Relaxed crystal structures

Y3ReC3 (Cmcm), relaxed in r2SCAN:
{"group": "Cmcm", "cell": {"a": 8.694, "b": 10.486, "c": 5.153}, "sites": [["Y", "4c", 0, 0.109, 0.25], ["Y", "8g", 0.2117, 0.3823, 0.25], ["Re", "4c", 0, 0.6931, 0.25], ["C", "4c", 0, 0.8759, 0.25], ["C", "8g", 0.2048, 0.6225, 0.25]]}

YAlC (Cmcm), relaxed in r2SCAN:
{"group": "Cmcm", "cell": {"a": 3.404, "b": 11.444, "c": 5.048}, "sites": [["Y", "4c", 0, 0.1727, 0.25], ["Al", "4c", 0, 0.4291, 0.25], ["C", "4c", 0, 0.8278, 0.25]]}

YAlC (Cmcm), relaxed in r2SCAN:
{"group": "Cmcm", "cell": {"a": 3.614, "b": 16.013, "c": 3.714}, "sites": [["Y", "4c", 0, 0.1759, 0.25], ["Al", "4c", 0, 0.4451, 0.25], ["C", "4c", 0, 0.3263, 0.25]]}

YAlC (P4/nmm), relaxed in r2SCAN:
{"group": "P4/nmm", "origin": 2, "cell": {"a": 3.613, "c": 7.729}, "sites": [["Y", "2c", 0.25, 0.25, 0.1539], ["Al", "2c", 0.25, 0.25, 0.5863], ["C", "2c", 0.25, 0.25, 0.8357]]}
